Relaxed structures from a DFT study of interstitial H at the coincidence interface of Si-terminated CoSi2(111) with β-Si3N4(0001)

They can include metastable forms and reference structures, such as a clean host or a free molecule. Learned potentials proposed many of the starting structures, and made any amorphous part.

A periodic cell (Co20HN32Si64), relaxed in r2SCAN with the first 26 atoms held:
117
Lattice="7.5171 0 0 -3.7586 6.51 0 3.7586 -2.17 27.2728" pbc="T T T"
Si 3.755 2.171 0.519
Si 0.167 2.176 0.615
Si -1.964 5.275 0.615
Si 1.785 5.571 0.615
Si 9.728 -1.459 23.218
Si 5.142 -1.187 23.218
Si 7.67 2.648 23.218
N -0.004 4.341 23.22
N 2.367 0.247 23.263
N 6.115 1.931 23.263
N 2.783 4.335 23.263
N 8.937 -1.884 24.659
N 5.17 -0.29 24.659
N 8.434 2.176 24.659
Si 2.268 1.125 24.775
Si 5.404 1.406 24.775
N 3.755 2.171 24.774
Si 3.593 3.982 24.775
Si 9.295 -1.256 26.278
Si 5.535 -0.913 26.278
Si 7.711 2.172 26.278
Si 3.755 2.171 26.638
Co 7.246 -2.151 27.038
Co 9.51 0.845 27.038
Co 5.784 1.308 27.038
Co -0.004 4.341 27.212
Si 3.7 0.015 2.105
Si 5.642 3.201 2.105
Si 1.916 3.288 2.106
Si 7.512 -0.001 2.201
Co 0.045 2.178 2.869
Co 3.755 2.168 2.875
Co -1.903 5.379 2.872
Co 1.845 5.464 2.872
Si -0.003 4.342 3.642
Si 1.894 1.062 3.658
Si 5.65 1.112 3.659
Si 3.728 4.338 3.658
Si 0 2.165 5.18
Si 3.751 2.167 5.187
Si -1.889 5.417 5.181
Si 1.87 5.428 5.181
Co 1.872 1.08 5.95
Co 5.633 1.082 5.949
Co -0.007 4.337 5.932
Co 3.75 4.339 5.95
Si 3.747 -0.006 6.715
Si 7.509 -0.003 6.726
Si 5.634 3.249 6.715
Si 1.871 3.256 6.715
Si 1.854 1.106 8.246
Si 5.604 1.054 8.245
Si -0.013 4.331 8.238
Si 3.775 4.329 8.246
Co 3.699 -0.022 9.016
Co 7.505 -0.004 9.029
Co 5.662 3.215 9.015
Co 1.881 3.297 9.015
Si 0.038 2.152 9.796
Si 3.749 2.164 9.751
Si -1.927 5.388 9.796
Si 1.86 5.467 9.795
Si 3.588 0.002 11.27
Si 5.7 3.109 11.27
Si 1.954 3.384 11.271
Si 7.506 -0.004 11.39
Co 5.512 -0.85 12.136
Co 0.254 2.147 12.136
Co 3.748 2.164 12.061
Co 5.478 5.202 12.136
Si -0.011 4.336 12.535
Si 1.983 0.926 12.915
Si 5.703 1.259 12.916
Si 3.557 4.313 12.914
H 3.753 2.171 13.537
Si 5.231 -1.114 14.41
Si 0.168 2.526 14.41
N -0.008 4.338 14.401
Si 5.853 5.091 14.409
N 2.307 0.274 14.532
N 6.113 1.864 14.532
N 2.832 4.366 14.531
N 5.124 -0.242 15.926
N 0.977 2.184 15.926
N 5.152 4.563 15.926
Si 2.363 1.179 15.968
Si 5.302 1.461 15.969
N 3.751 2.169 15.952
Si 3.589 3.866 15.968
Si 5.128 -1.155 17.39
N 2.346 0.224 17.411
N 6.139 1.924 17.411
Si 0.185 2.639 17.389
N -0.007 4.339 17.38
N 2.77 4.359 17.412
Si 5.943 5.023 17.389
N 5.149 -0.219 18.853
Si 2.378 1.144 18.873
Si 5.328 1.492 18.873
N 0.986 2.155 18.853
N 3.753 2.169 18.874
Si 3.552 3.872 18.873
N 5.123 4.573 18.853
Si 9.696 -1.492 20.313
Si 5.127 -1.146 20.313
N 2.357 0.219 20.334
N 6.141 1.936 20.334
Si 7.712 2.638 20.312
N -0.005 4.34 20.308
N 2.762 4.355 20.335
N 5.157 -0.227 21.776
Si 2.375 1.157 21.796
Si 5.321 1.482 21.797
N 0.976 2.154 21.776
N 3.754 2.17 21.807
Si 3.567 3.872 21.797
N 5.129 4.584 21.777

A periodic cell (Co20HN32Si64), relaxed in r2SCAN with the first 26 atoms held:
117
Lattice="7.5171 0 0 -3.7586 6.51 0 3.7586 -2.17 27.2728" pbc="T T T"
Si 3.755 2.171 0.519
Si 0.167 2.176 0.615
Si -1.964 5.275 0.615
Si 1.785 5.571 0.615
Si 9.728 -1.459 23.218
Si 5.142 -1.187 23.218
Si 7.67 2.648 23.218
N -0.004 4.341 23.22
N 2.367 0.247 23.263
N 6.115 1.931 23.263
N 2.783 4.335 23.263
N 8.937 -1.884 24.659
N 5.17 -0.29 24.659
N 8.434 2.176 24.659
Si 2.268 1.125 24.775
Si 5.404 1.406 24.775
N 3.755 2.171 24.774
Si 3.593 3.982 24.775
Si 9.295 -1.256 26.278
Si 5.535 -0.913 26.278
Si 7.711 2.172 26.278
Si 3.755 2.171 26.638
Co 7.246 -2.151 27.038
Co 9.51 0.845 27.038
Co 5.784 1.308 27.038
Co -0.004 4.341 27.212
Si 3.695 0.017 2.104
Si 5.634 3.204 2.105
Si 1.909 3.291 2.105
Si 7.503 0.001 2.198
Co 0.037 2.182 2.869
Co 3.748 2.171 2.868
Co -1.909 5.381 2.87
Co 1.836 5.465 2.871
Si -0.012 4.344 3.642
Si 1.885 1.064 3.654
Si 5.641 1.114 3.655
Si 3.719 4.341 3.654
Si -0.015 2.17 5.177
Si 3.738 2.171 5.173
Si -1.903 5.422 5.176
Si 1.856 5.432 5.178
Co 1.858 1.085 5.944
Co 5.616 1.087 5.945
Co -0.022 4.341 5.935
Co 3.734 4.342 5.943
Si 3.732 0 6.705
Si 7.494 0.002 6.722
Si 1.856 3.259 6.707
Si 5.617 3.254 6.704
Si 1.828 1.105 8.238
Si 5.59 1.058 8.238
Si -0.033 4.335 8.231
Si 3.749 4.343 8.236
Co 3.679 -0.023 9.009
Co 7.482 0 9.029
Co 5.636 3.229 9.005
Co 1.856 3.3 9.008
Si 3.728 2.17 9.687
Si 0.007 2.159 9.783
Si -1.953 5.393 9.802
Si 1.84 5.469 9.794
Si 3.589 -0.002 11.26
Si 5.662 3.143 11.269
Si 1.928 3.368 11.267
Si 7.473 -0.002 11.364
Co 3.733 2.152 11.941
Co 0.185 2.167 12.121
Co 5.503 -0.856 12.151
Co 5.468 5.242 12.17
Si -0.023 4.344 12.522
Si 1.928 0.989 12.773
Si 5.668 1.288 12.892
Si 3.55 4.273 12.879
H 3.484 0.422 14.283
Si 0.146 2.521 14.383
N 0.005 4.333 14.414
Si 5.869 5.062 14.377
Si 1.523 5.352 14.391
N 2.499 0.315 14.538
N 6.079 1.898 14.533
N 2.843 4.291 14.525
N 5.158 -0.254 15.911
N 0.955 2.13 15.911
N 5.142 4.644 15.912
Si 2.382 1.225 16.032
Si 5.325 1.453 15.977
N 3.779 2.176 15.995
Si 3.611 3.872 15.967
Si 5.14 -1.16 17.383
N 2.372 0.232 17.433
N 6.146 1.924 17.42
Si 0.188 2.631 17.389
N 0.001 4.333 17.36
N 2.778 4.351 17.408
Si 5.955 5.034 17.39
N 5.153 -0.223 18.846
N 5.131 4.579 18.846
Si 2.389 1.15 18.897
Si 5.333 1.489 18.881
N 0.993 2.155 18.851
N 3.761 2.173 18.887
Si 3.56 3.875 18.876
Si 9.7 -1.493 20.315
Si 5.131 -1.146 20.312
N 2.361 0.218 20.343
N 6.147 1.933 20.336
Si 7.716 2.638 20.315
N -0.002 4.34 20.299
N 2.768 4.358 20.333
N 5.158 -0.227 21.773
Si 2.377 1.159 21.805
Si 5.323 1.482 21.801
N 0.98 2.156 21.774
N 3.756 2.171 21.805
Si 3.568 3.872 21.8
N 5.131 4.582 21.773

A periodic cell (Co20HN32Si64), relaxed in r2SCAN with the first 26 atoms held:
117
Lattice="7.5171 0 0 -3.7586 6.51 0 3.7586 -2.17 27.2728" pbc="T T T"
Si 3.755 2.171 0.519
Si 0.167 2.176 0.615
Si -1.964 5.275 0.615
Si 1.785 5.571 0.615
Si 9.728 -1.459 23.218
Si 5.142 -1.187 23.218
Si 7.67 2.648 23.218
N -0.004 4.341 23.22
N 2.367 0.247 23.263
N 6.115 1.931 23.263
N 2.783 4.335 23.263
N 8.937 -1.884 24.659
N 5.17 -0.29 24.659
N 8.434 2.176 24.659
Si 2.268 1.125 24.775
Si 5.404 1.406 24.775
N 3.755 2.171 24.774
Si 3.593 3.982 24.775
Si 9.295 -1.256 26.278
Si 5.535 -0.913 26.278
Si 7.711 2.172 26.278
Si 3.755 2.171 26.638
Co 7.246 -2.151 27.038
Co 9.51 0.845 27.038
Co 5.784 1.308 27.038
Co -0.004 4.341 27.212
Si 3.69 0.014 2.104
Si 5.628 3.202 2.105
Si 1.902 3.288 2.106
Si 7.495 -0.002 2.198
Co 0.028 2.179 2.869
Co 3.741 2.168 2.866
Co -1.917 5.378 2.868
Co 1.829 5.461 2.873
Si 1.877 1.061 3.65
Si -0.021 4.341 3.642
Si 5.632 1.111 3.659
Si 3.711 4.338 3.652
Si -0.03 2.164 5.179
Si 3.727 2.164 5.171
Si -1.915 5.417 5.174
Si 1.843 5.428 5.179
Co 1.848 1.077 5.936
Co -0.039 4.337 5.936
Co 3.726 4.334 5.939
Co 5.6 1.082 5.954
Si 3.715 -0.006 6.72
Si 7.482 -0.004 6.717
Si 5.603 3.248 6.717
Si 1.843 3.253 6.689
Si 1.809 1.096 8.227
Si 5.567 1.052 8.246
Si -0.056 4.332 8.231
Si 3.736 4.335 8.231
Co 3.646 -0.032 9.039
Co 7.466 -0.009 9.016
Co 5.621 3.227 9.03
Co 1.833 3.291 8.977
Si 3.702 2.171 9.683
Si -0.002 2.146 9.785
Si -1.987 5.382 9.835
Si 1.823 5.456 9.78
Si 1.899 3.338 11.217
Si 3.554 -0.019 11.294
Si 7.455 0.01 11.331
Si 5.672 3.126 11.299
Co 3.739 2.144 11.935
Co 5.49 -0.89 12.122
Co 0.219 2.137 12.137
Co 5.399 5.219 12.245
Si -0.041 4.32 12.547
Si 2.027 0.999 12.929
Si 5.658 1.25 12.906
Si 3.434 4.177 12.87
H 8.302 -0.919 13.396
Si 5.262 -1.13 14.402
Si 0.165 2.502 14.408
N 0.022 4.323 14.422
N 2.416 0.312 14.542
N 6.097 1.866 14.525
N 2.83 4.303 14.53
Si -1.561 5.134 14.477
N 5.162 -0.255 15.921
N 0.978 2.159 15.926
N 5.167 4.598 15.925
Si 2.396 1.198 15.985
Si 5.316 1.451 15.972
N 3.781 2.179 15.994
Si 3.614 3.864 15.969
Si 5.147 -1.16 17.389
N 2.372 0.228 17.421
N 6.153 1.921 17.414
Si 0.197 2.633 17.391
N 0.008 4.336 17.377
N 2.79 4.358 17.41
Si 5.96 5.03 17.404
N 5.159 -0.221 18.851
Si 2.392 1.147 18.883
Si 5.339 1.49 18.875
N 0.999 2.156 18.856
N 3.766 2.17 18.888
Si 3.563 3.871 18.877
N 5.134 4.574 18.856
Si 9.704 -1.492 20.318
Si 5.134 -1.146 20.313
N 2.364 0.219 20.34
N 6.15 1.934 20.336
Si 7.72 2.638 20.314
N 0.002 4.34 20.307
N 2.769 4.356 20.334
N 5.16 -0.227 21.775
Si 2.379 1.159 21.8
Si 5.325 1.482 21.797
N 0.981 2.155 21.778
N 3.758 2.171 21.809
Si 3.569 3.871 21.798
N 5.132 4.583 21.777

A periodic cell (Co20HN32Si64), relaxed in r2SCAN with the first 26 atoms held:
117
Lattice="7.5171 0 0 -3.7586 6.51 0 3.7586 -2.17 27.2728" pbc="T T T"
Si 3.755 2.171 0.519
Si 0.167 2.176 0.615
Si -1.964 5.275 0.615
Si 1.785 5.571 0.615
Si 9.728 -1.459 23.218
Si 5.142 -1.187 23.218
Si 7.67 2.648 23.218
N -0.004 4.341 23.22
N 2.367 0.247 23.263
N 6.115 1.931 23.263
N 2.783 4.335 23.263
N 8.937 -1.884 24.659
N 5.17 -0.29 24.659
N 8.434 2.176 24.659
Si 2.268 1.125 24.775
Si 5.404 1.406 24.775
N 3.755 2.171 24.774
Si 3.593 3.982 24.775
Si 9.295 -1.256 26.278
Si 5.535 -0.913 26.278
Si 7.711 2.172 26.278
Si 3.755 2.171 26.638
Co 7.246 -2.151 27.038
Co 9.51 0.845 27.038
Co 5.784 1.308 27.038
Co -0.004 4.341 27.212
Si 3.697 0.006 2.104
Si 5.636 3.194 2.105
Si 1.911 3.279 2.105
Si 7.504 -0.011 2.198
Co 0.037 2.169 2.867
Co 3.75 2.158 2.868
Co -1.909 5.369 2.867
Co 1.837 5.452 2.869
Si -0.011 4.331 3.636
Si 1.887 1.051 3.651
Si 5.642 1.1 3.657
Si 3.721 4.328 3.651
Si -0.012 2.145 5.176
Si 3.744 2.145 5.173
Si -1.9 5.399 5.172
Si 1.861 5.41 5.174
Co 1.862 1.058 5.939
Co -0.019 4.319 5.927
Co 3.741 4.318 5.939
Co 5.622 1.06 5.951
Si 3.735 -0.027 6.711
Si 7.5 -0.026 6.729
Si 1.86 3.234 6.688
Si 5.622 3.228 6.702
Si 5.601 1.017 8.241
Si 1.835 1.071 8.226
Si -0.03 4.306 8.22
Si 3.762 4.306 8.229
Co 3.676 -0.057 9.023
Co 7.502 -0.043 9.046
Co 5.65 3.189 9.004
Co 1.857 3.266 8.977
Si 3.733 2.138 9.676
Si 0.023 2.113 9.779
Si -1.945 5.345 9.812
Si 1.848 5.436 9.779
Si 5.697 3.065 11.249
Si 1.908 3.313 11.205
Si 3.575 -0.028 11.28
Si 7.508 -0.041 11.397
Co 3.724 2.142 11.933
Co 5.504 -0.875 12.12
Co 0.233 2.115 12.136
Co 5.476 5.141 12.177
Si 0.024 4.302 12.511
Si 3.403 4.236 12.83
Si 1.991 0.916 12.895
Si 5.66 1.253 12.897
H 5.141 4.331 13.448
Si 5.282 -1.113 14.391
Si 0.159 2.497 14.391
N 0.04 4.33 14.397
N 2.337 0.283 14.539
N 6.079 1.893 14.519
N 2.877 4.358 14.52
Si -1.523 5.114 14.56
N 5.152 -0.247 15.915
N 0.965 2.171 15.918
Si 2.368 1.196 15.977
Si 5.303 1.46 15.965
N 3.757 2.172 15.967
Si 3.615 3.865 15.965
N 5.184 4.567 15.973
Si 5.149 -1.153 17.386
N 2.359 0.231 17.42
N 6.142 1.928 17.409
Si 0.188 2.639 17.388
N 0.01 4.343 17.384
N 2.791 4.363 17.406
Si 5.962 5.031 17.436
N 5.159 -0.217 18.849
Si 2.386 1.152 18.882
Si 5.335 1.494 18.874
N 0.991 2.159 18.852
N 3.76 2.174 18.88
Si 3.558 3.874 18.877
N 5.13 4.575 18.874
Si 9.702 -1.488 20.329
Si 5.132 -1.142 20.313
N 2.362 0.223 20.339
N 6.146 1.937 20.334
Si 7.716 2.641 20.314
N -0.001 4.344 20.308
N 2.765 4.356 20.334
N 5.16 -0.226 21.775
Si 2.377 1.161 21.802
Si 5.324 1.484 21.798
N 0.979 2.157 21.776
N 3.757 2.172 21.806
Si 3.566 3.872 21.799
N 5.129 4.585 21.78

A periodic cell (Co20HN32Si64), relaxed in r2SCAN with the first 26 atoms held:
117
Lattice="7.5171 0 0 -3.7586 6.51 0 3.7586 -2.17 27.2728" pbc="T T T"
Si 3.755 2.171 0.519
Si 0.167 2.176 0.615
Si -1.964 5.275 0.615
Si 1.785 5.571 0.615
Si 9.728 -1.459 23.218
Si 5.142 -1.187 23.218
Si 7.67 2.648 23.218
N -0.004 4.341 23.22
N 2.367 0.247 23.263
N 6.115 1.931 23.263
N 2.783 4.335 23.263
N 8.937 -1.884 24.659
N 5.17 -0.29 24.659
N 8.434 2.176 24.659
Si 2.268 1.125 24.775
Si 5.404 1.406 24.775
N 3.755 2.171 24.774
Si 3.593 3.982 24.775
Si 9.295 -1.256 26.278
Si 5.535 -0.913 26.278
Si 7.711 2.172 26.278
Si 3.755 2.171 26.638
Co 7.246 -2.151 27.038
Co 9.51 0.845 27.038
Co 5.784 1.308 27.038
Co -0.004 4.341 27.212
Si 3.715 0.016 2.107
Si 5.657 3.203 2.106
Si 1.929 3.287 2.105
Si 7.529 -0.002 2.199
Co 0.061 2.179 2.869
Co 3.772 2.17 2.869
Co -1.883 5.379 2.874
Co 1.861 5.462 2.869
Si 0.017 4.342 3.646
Si 1.912 1.063 3.659
Si 5.668 1.112 3.653
Si 3.746 4.339 3.656
Si 0.031 2.168 5.177
Si 3.782 2.169 5.174
Si -1.855 5.42 5.183
Si 1.904 5.429 5.176
Co 1.905 1.086 5.95
Co 5.664 1.084 5.939
Co 0.033 4.338 5.941
Co 3.783 4.34 5.948
Si 3.783 0 6.706
Si 7.545 0.001 6.723
Si 1.91 3.258 6.719
Si 5.67 3.251 6.701
Si 1.897 1.111 8.239
Si 5.661 1.053 8.229
Si 0.047 4.329 8.235
Si 3.821 4.341 8.239
Co 3.76 -0.018 9.009
Co 7.553 0.005 9.034
Co 5.719 3.217 8.998
Co 1.943 3.303 9.044
Si 3.811 2.16 9.693
Si -1.862 5.398 9.726
Si 0.086 2.155 9.79
Si 1.905 5.481 9.809
H 4.421 4.598 11.214
Si 3.584 -0.024 11.276
Si 5.735 3.047 11.264
Si 1.94 3.396 11.305
Si 7.466 0.046 11.387
Co 3.718 2.122 11.95
Co 0.239 2.158 12.149
Co 5.426 5.169 12.102
Co 5.502 -0.86 12.159
Si -0.031 4.338 12.541
Si 1.966 0.913 12.892
Si 5.664 1.256 12.923
Si 3.502 4.25 12.963
Si 5.209 -1.128 14.419
Si 0.13 2.528 14.409
N -0.05 4.342 14.402
Si 5.82 5.096 14.413
N 2.287 0.277 14.52
N 6.064 1.88 14.531
N 2.78 4.314 14.568
N 5.116 -0.25 15.93
N 0.942 2.174 15.921
N 5.118 4.569 15.928
Si 2.336 1.178 15.961
Si 5.275 1.454 15.973
N 3.727 2.156 15.969
Si 3.565 3.847 15.992
Si 5.111 -1.161 17.397
N 2.325 0.222 17.406
N 6.117 1.923 17.412
Si 0.163 2.635 17.389
N -0.027 4.336 17.377
N 2.749 4.35 17.429
Si 5.922 5.022 17.39
N 0.971 2.152 18.849
N 5.134 -0.222 18.857
Si 2.364 1.141 18.87
Si 5.313 1.489 18.877
N 3.738 2.166 18.882
Si 3.539 3.868 18.884
N 5.11 4.569 18.856
Si 9.688 -1.494 20.313
Si 5.118 -1.147 20.317
N 2.347 0.217 20.333
N 6.132 1.934 20.334
Si 7.704 2.635 20.312
N -0.013 4.338 20.308
N 2.753 4.354 20.343
N 5.152 -0.227 21.778
Si 2.37 1.156 21.795
Si 5.317 1.482 21.799
N 0.971 2.152 21.774
N 3.75 2.169 21.809
Si 3.564 3.87 21.799
N 5.126 4.583 21.779

A periodic cell (Co20HN32Si64), relaxed in r2SCAN with the first 26 atoms held:
117
Lattice="7.5171 0 0 -3.7586 6.51 0 3.7586 -2.17 27.2728" pbc="T T T"
Si 3.755 2.171 0.519
Si 0.167 2.176 0.615
Si -1.964 5.275 0.615
Si 1.785 5.571 0.615
Si 9.728 -1.459 23.218
Si 5.142 -1.187 23.218
Si 7.67 2.648 23.218
N -0.004 4.341 23.22
N 2.367 0.247 23.263
N 6.115 1.931 23.263
N 2.783 4.335 23.263
N 8.937 -1.884 24.659
N 5.17 -0.29 24.659
N 8.434 2.176 24.659
Si 2.268 1.125 24.775
Si 5.404 1.406 24.775
N 3.755 2.171 24.774
Si 3.593 3.982 24.775
Si 9.295 -1.256 26.278
Si 5.535 -0.913 26.278
Si 7.711 2.172 26.278
Si 3.755 2.171 26.638
Co 7.246 -2.151 27.038
Co 9.51 0.845 27.038
Co 5.784 1.308 27.038
Co -0.004 4.341 27.212
Si 3.706 0.018 2.104
Si 5.647 3.203 2.105
Si 1.921 3.289 2.103
Si 7.518 0 2.199
Co 0.051 2.181 2.869
Co 3.762 2.17 2.869
Co -1.895 5.38 2.87
Co 1.851 5.465 2.869
Si 0.004 4.344 3.639
Si 1.901 1.063 3.655
Si 5.657 1.114 3.656
Si 3.735 4.34 3.654
Si 0.011 2.167 5.177
Si 3.763 2.169 5.175
Si -1.878 5.419 5.175
Si 1.882 5.431 5.176
Co 1.884 1.081 5.946
Co 5.645 1.085 5.946
Co 0.005 4.339 5.929
Co 3.761 4.342 5.944
Si 3.761 -0.002 6.703
Si 7.522 0 6.726
Si 1.884 3.257 6.703
Si 5.645 3.252 6.7
Si 1.869 1.104 8.241
Si 5.627 1.056 8.239
Si 0.005 4.332 8.227
Si 3.787 4.34 8.238
Co 3.721 -0.026 9.004
Co 7.525 0.001 9.036
Co 5.676 3.226 8.997
Co 1.894 3.297 9.002
Si 3.769 2.168 9.701
Si 0.048 2.16 9.789
Si -1.909 5.39 9.794
Si 1.883 5.465 9.788
Si 3.632 -0.006 11.259
Si 5.702 3.125 11.26
Si 1.973 3.366 11.258
Si 7.534 0.009 11.385
Co 3.774 2.145 11.961
Co 5.554 -0.854 12.136
Co 0.233 2.178 12.133
Co 5.516 5.217 12.147
Si 0.024 4.355 12.509
Si 2.01 1.008 12.795
Si 5.686 1.285 12.906
Si 3.589 4.255 12.886
Si 5.288 -1.104 14.38
Si 0.171 2.576 14.387
N 0.025 4.383 14.417
Si 5.871 4.968 14.379
N 6.121 1.903 14.54
N 2.862 4.35 14.526
N 2.025 0.249 14.595
H 8.518 0.208 14.707
N 5.148 -0.241 15.912
N 3.751 2.138 15.919
N 0.972 2.211 15.933
N 5.166 4.527 15.932
Si 2.352 1.216 16.032
Si 5.318 1.461 15.963
Si 3.594 3.844 15.96
Si 5.141 -1.155 17.381
N 2.332 0.222 17.427
N 6.136 1.932 17.414
Si 0.177 2.653 17.399
N 2.778 4.346 17.402
N -0.002 4.351 17.384
Si 5.943 5.015 17.395
N 5.159 -0.222 18.846
Si 2.373 1.146 18.893
Si 5.328 1.489 18.877
N 0.983 2.158 18.855
N 3.75 2.165 18.866
Si 3.552 3.869 18.875
N 5.123 4.57 18.855
Si 9.695 -1.494 20.318
Si 5.129 -1.146 20.312
N 2.355 0.218 20.341
N 6.138 1.937 20.334
Si 7.709 2.64 20.318
N -0.006 4.342 20.304
N 2.762 4.352 20.332
N 5.158 -0.228 21.772
Si 2.374 1.158 21.804
Si 5.321 1.482 21.801
N 0.976 2.154 21.774
N 3.754 2.17 21.801
Si 3.565 3.871 21.8
N 5.128 4.583 21.776

A slab (Co20HN32Si64), relaxed in r2SCAN with the first 26 atoms held:
117
Lattice="7.5171 0 0 -3.7586 6.51 0 0 0 38.84" pbc="T T F"
Si 0.153 2.648 15.513
N -0.004 4.341 15.516
Si -1.548 5.051 15.513
Si 1.383 5.323 15.513
N 2.367 0.247 15.559
N 6.115 1.93 15.559
N 2.783 4.335 15.559
N 0.917 2.176 16.954
N -2.339 4.626 16.954
N 1.41 6.22 16.954
Si 2.268 1.125 17.071
Si 5.404 1.406 17.071
N 3.755 2.171 17.07
Si 3.593 3.981 17.071
Si 0.194 2.171 18.574
Si -1.982 5.254 18.574
Si 1.775 5.597 18.574
Si 3.755 2.171 18.934
Co 1.993 0.845 19.334
Co 5.784 1.308 19.334
Co 3.487 4.359 19.334
Co -0.004 4.341 19.508
Si 7.513 0.001 20.088
Si 3.926 0.006 20.184
Si 1.795 3.105 20.184
Si 5.544 3.401 20.184
H 1.431 6.325 5.54
N 0.013 4.365 6.515
Si 1.499 5.393 6.664
N 2.278 0.257 6.753
N 6.155 1.95 6.779
N 2.818 4.388 6.767
Si 0.004 2.746 7.007
Si -1.419 5.178 6.969
Si 2.37 1.16 8.152
Si 5.341 1.473 8.153
N 3.763 2.165 8.197
Si 3.56 3.874 8.151
N 1.359 6.272 8.204
N 1.033 2.264 8.27
N -2.331 4.518 8.254
N 2.322 0.245 9.688
N 6.154 1.905 9.694
Si 0.185 2.643 9.731
N -0.003 4.353 9.693
N 2.803 4.37 9.687
Si -1.578 5.044 9.721
Si 1.403 5.361 9.658
Si 2.385 1.15 11.144
Si 5.336 1.484 11.139
Si 3.556 3.875 11.14
N 1.393 6.284 11.147
N 0.997 2.167 11.179
N 3.762 2.171 11.164
N -2.388 4.575 11.174
N 2.364 0.226 12.628
N 6.14 1.932 12.627
Si 0.191 2.639 12.618
N -0.004 4.341 12.628
N 2.767 4.351 12.625
Si -1.574 5.025 12.615
Si 1.375 5.362 12.597
Si 2.377 1.16 14.08
Si 5.321 1.478 14.078
N 0.976 2.152 14.085
N 3.756 2.172 14.119
Si 3.568 3.873 14.078
N -2.389 4.59 14.083
N 1.403 6.28 14.077
Si 1.884 1.034 21.673
Si 5.674 1.131 21.672
Si 3.7 4.364 21.672
Si -0.006 4.347 21.768
Co 3.805 0.012 22.445
Co 7.51 0.005 22.448
Co 1.853 3.21 22.442
Co 5.601 3.304 22.445
Si -0.037 2.17 23.228
Si 3.754 2.174 23.219
Si 1.891 5.401 23.227
Si -1.872 5.457 23.229
Si 3.761 0.009 24.757
Si 7.51 0.009 24.758
Si 1.868 3.254 24.756
Si 5.625 3.271 24.758
Co -0.015 2.179 25.518
Co 3.751 2.179 25.516
Co -1.883 5.442 25.518
Co 1.877 5.426 25.516
Si 1.87 1.1 26.287
Si 5.63 1.091 26.286
Si -0.007 4.351 26.288
Si 3.756 4.353 26.286
Si -0.009 2.193 27.821
Si 3.751 2.194 27.823
Si 1.874 5.448 27.82
Si -1.885 5.45 27.822
Co 1.872 1.108 28.587
Co 5.628 1.104 28.587
Co -0.007 4.361 28.588
Co 3.754 4.36 28.587
Si -0.007 0.018 29.378
Si 3.749 0.017 29.375
Si -1.885 3.271 29.376
Si 1.873 3.274 29.375
Si 1.872 1.116 30.889
Si 5.631 1.116 30.89
Si -0.007 4.371 30.891
Si 3.752 4.372 30.89
Co -0.007 0.031 31.667
Co 3.751 0.031 31.662
Co -1.885 3.286 31.663
Co 1.873 3.286 31.662
Si -0.007 2.198 32.32
Si 3.752 2.198 32.317
Si -1.886 5.453 32.318
Si 1.872 5.454 32.32

A slab (Co20HN32Si64), relaxed in r2SCAN with the first 26 atoms held:
117
Lattice="7.5171 0 0 -3.7586 6.51 0 0 0 38.84" pbc="T T F"
Si 0.153 2.648 15.513
N -0.004 4.341 15.516
Si -1.548 5.051 15.513
Si 1.383 5.323 15.513
N 2.367 0.247 15.559
N 6.115 1.93 15.559
N 2.783 4.335 15.559
N 0.917 2.176 16.954
N -2.339 4.626 16.954
N 1.41 6.22 16.954
Si 2.268 1.125 17.071
Si 5.404 1.406 17.071
N 3.755 2.171 17.07
Si 3.593 3.981 17.071
Si 0.194 2.171 18.574
Si -1.982 5.254 18.574
Si 1.775 5.597 18.574
Si 3.755 2.171 18.934
Co 1.993 0.845 19.334
Co 5.784 1.308 19.334
Co 3.487 4.359 19.334
Co -0.004 4.341 19.508
Si 7.513 0.001 20.088
Si 3.926 0.006 20.184
Si 1.795 3.105 20.184
Si 5.544 3.401 20.184
H 2.773 0.685 5.989
N -0.017 4.347 6.504
N 6.131 1.882 6.736
N 2.785 4.361 6.734
Si -1.698 5.039 6.667
N 2.337 0.227 6.78
Si -0.037 2.706 6.993
Si 1.412 5.137 7.014
Si 3.571 3.904 8.15
Si 2.384 1.187 8.216
Si 5.327 1.48 8.155
N 3.758 2.188 8.165
N -2.363 4.593 8.215
N 1.001 2.227 8.255
N 1.288 6.28 8.257
N 2.335 0.247 9.68
N 6.136 1.903 9.68
Si 0.172 2.631 9.733
N -0.009 4.338 9.668
N 2.787 4.381 9.679
Si -1.582 5.044 9.678
Si 1.377 5.359 9.73
N 3.751 2.18 11.147
Si 3.557 3.885 11.142
N -2.386 4.583 11.143
Si 2.383 1.151 11.157
Si 5.323 1.499 11.15
N 0.986 2.155 11.168
N 1.38 6.297 11.169
N 2.363 0.224 12.621
N 6.135 1.94 12.622
Si 0.189 2.638 12.622
N -0.003 4.341 12.604
N 2.769 4.358 12.618
Si -1.577 5.023 12.606
Si 1.373 5.363 12.62
Si 2.377 1.157 14.09
Si 5.32 1.485 14.09
N 0.975 2.151 14.074
N 3.753 2.173 14.098
Si 3.567 3.875 14.087
N -2.387 4.589 14.069
N 1.401 6.285 14.075
Si 1.884 1.033 21.672
Si 5.675 1.132 21.671
Si 3.698 4.364 21.671
Si -0.006 4.347 21.767
Co 3.806 0.013 22.446
Co 7.51 0.004 22.446
Co 1.854 3.208 22.443
Co 5.599 3.303 22.446
Si -0.038 2.17 23.227
Si 3.754 2.174 23.22
Si 1.891 5.4 23.226
Si -1.872 5.457 23.227
Si 3.76 0.009 24.757
Si 7.509 0.008 24.757
Si 1.867 3.254 24.756
Si 5.624 3.271 24.758
Co -0.016 2.178 25.517
Co 3.75 2.179 25.517
Co -1.883 5.442 25.517
Co 1.876 5.426 25.515
Si 1.869 1.1 26.286
Si 5.629 1.09 26.285
Si -0.008 4.351 26.288
Si 3.755 4.353 26.285
Si -0.01 2.193 27.82
Si 3.749 2.193 27.823
Si -1.887 5.449 27.821
Si 1.873 5.447 27.819
Co 1.87 1.107 28.586
Co 5.627 1.104 28.586
Co -0.008 4.36 28.587
Co 3.753 4.359 28.586
Si -0.008 0.017 29.376
Si 3.748 0.016 29.374
Si -1.886 3.271 29.375
Si 1.871 3.274 29.374
Si 1.87 1.115 30.888
Si 5.63 1.115 30.889
Si -0.008 4.37 30.89
Si 3.75 4.371 30.889
Co -0.009 0.03 31.664
Co 3.749 0.03 31.661
Co -1.887 3.285 31.662
Co 1.871 3.285 31.661
Si -0.008 2.197 32.319
Si 3.751 2.197 32.316
Si -1.888 5.452 32.318
Si 1.87 5.453 32.319
